Relaxed surfaces of CoGa (P-31m)

Miller indices refer to the conventional cell with roughly a = 6.9 Å, c = 9.8 Å. A slab's termination, or an adsorbate's site, needn't be the most stable one. Unless it was free, the lattice is the bulk crystal's, which may come from another functional.

A (10-10) slab (34 Co and 34 Ga atoms, net moment 14 μB), relaxed in r2SCAN:
68
Lattice="6.954 0 0 0.0183 9.8363 0 0 0 24.0892" pbc="T T F"
Ga 6.943 4.877 6.847
Ga 0.033 9.804 6.826
Ga 4.632 3.202 6.919
Ga 2.379 6.616 6.93
Ga 2.381 1.703 7.049
Ga 4.646 8.102 7.032
Co 4.65 0.719 7.061
Co 6.948 2.425 7.12
Co 2.312 4.178 7.053
Co 4.67 5.639 7.075
Co 0.046 7.343 7.102
Co 2.353 9.088 7.053
Co 1.156 0.74 9.031
Ga 5.687 1.659 9.046
Ga 1.212 3.223 9.043
Ga 3.51 4.879 9.045
Ga 5.796 6.566 9.046
Ga 1.304 8.134 9.037
Co 5.854 9.055 9.039
Co 3.511 9.806 9.023
Co 5.836 4.116 9.082
Co 1.185 5.661 9.08
Ga 2.397 1.633 10.921
Ga 4.623 8.148 10.923
Ga 4.638 3.22 10.995
Ga 2.382 6.561 10.995
Ga 0.04 9.81 11.04
Co 4.668 0.751 11.061
Co 0.024 2.438 11.061
Co 2.349 4.091 11.054
Ga 0.027 4.886 11.063
Co 4.672 5.694 11.057
Co 0.039 7.341 11.063
Co 2.346 9.026 11.057
Co 1.197 0.747 13.027
Co 3.495 2.419 13.028
Co 5.806 4.083 13.045
Ga 3.509 4.892 13.031
Co 1.202 5.689 13.035
Co 3.523 7.363 13.033
Co 5.832 9.02 13.022
Ga 3.524 9.807 13.045
Ga 1.155 3.218 13.092
Ga 5.86 6.554 13.093
Ga 5.88 1.629 13.151
Ga 1.143 8.142 13.16
Co 4.65 0.743 15.041
Co 2.362 4.097 15.001
Ga 0.031 4.889 15.048
Co 4.653 5.673 15.016
Ga 2.309 6.533 15.047
Ga 2.23 1.637 15.057
Ga 4.692 3.222 15.058
Ga 4.837 8.134 15.054
Co 2.398 9.018 15.057
Co 0.054 9.805 15.059
Co 1.175 0.686 17.016
Co 3.483 2.429 16.989
Co 5.814 4.151 17.049
Co 1.207 5.597 17.034
Co 3.543 7.327 16.969
Co 5.852 9.111 17.026
Ga 5.854 1.696 17.062
Ga 1.152 3.173 17.135
Ga 5.878 6.598 17.129
Ga 1.172 8.064 17.05
Ga 3.508 4.881 17.223
Ga 3.512 9.799 17.235

A (0001) slab (34 Co and 34 Ga atoms, net moment 14.8 μB), relaxed in r2SCAN with the first 36 atoms held:
68
Lattice="6.9394 0 0 -3.4697 6.0266 0 0 0 33.6755" pbc="T T F"
Co 3.433 2.006 11.93
Co -0.038 4.02 11.947
Ga 1.077 1.959 12.715
Ga 4.558 4.072 12.718
Ga 1.166 6.024 12.718
Co 2.276 0.007 13.597
Co 5.717 2.017 13.603
Co 2.258 4.003 13.597
Ga 6.884 0.002 14.388
Ga 3.415 2.007 14.388
Ga -0.055 4.02 14.388
Co 4.553 0.007 15.179
Co 1.112 2.017 15.173
Co 4.571 4.003 15.179
Ga 5.752 1.959 16.061
Ga 2.271 4.072 16.058
Ga -1.276 6.024 16.059
Co 3.396 2.006 16.846
Co -0.072 4.02 16.829
Ga 1.017 1.905 17.639
Ga 4.5 4.126 17.644
Ga 1.213 6.021 17.637
Co 2.265 0.004 18.526
Co 5.693 2.025 18.523
Co 2.231 3.996 18.515
Ga 3.396 2.013 19.306
Ga -0.073 4.015 19.306
Co 3.396 6.025 19.306
Co 4.528 0.004 20.087
Co 1.1 2.025 20.09
Co 4.561 3.996 20.098
Ga 5.775 1.905 20.973
Ga 2.292 4.126 20.968
Ga -1.36 6.021 20.975
Co 3.396 2.006 21.766
Co -0.074 4.02 21.783
Co 3.435 2.002 7.25
Ga 0.975 1.918 7.731
Ga -2.346 4.175 7.737
Ga 1.267 5.937 7.734
Co 2.284 0.062 8.645
Co 5.685 1.972 8.647
Co 2.334 3.972 8.647
Ga -0.038 4.013 9.27
Co 3.434 6.02 9.348
Ga 3.433 2.003 9.598
Co 1.084 2.062 10.238
Co -2.283 4.009 10.247
Co 1.087 5.963 10.238
Ga 2.144 0.014 11.101
Ga 5.79 1.888 11.103
Ga 2.353 4.114 11.103
Ga 1.038 1.948 22.584
Ga 4.521 4.067 22.586
Ga 1.144 6.017 22.585
Co 2.26 0.038 23.421
Co 5.645 1.997 23.422
Co 2.252 3.958 23.417
Ga -0.093 4.002 24.113
Ga 3.386 6.018 24.326
Ga 3.387 1.988 24.415
Co 4.586 4.023 25.04
Co 1.028 2.034 25.053
Co 1.069 5.938 25.053
Ga 2.165 0.064 25.962
Ga 5.631 1.899 25.966
Ga 2.371 4.008 25.985
Co -0.04 3.992 26.441
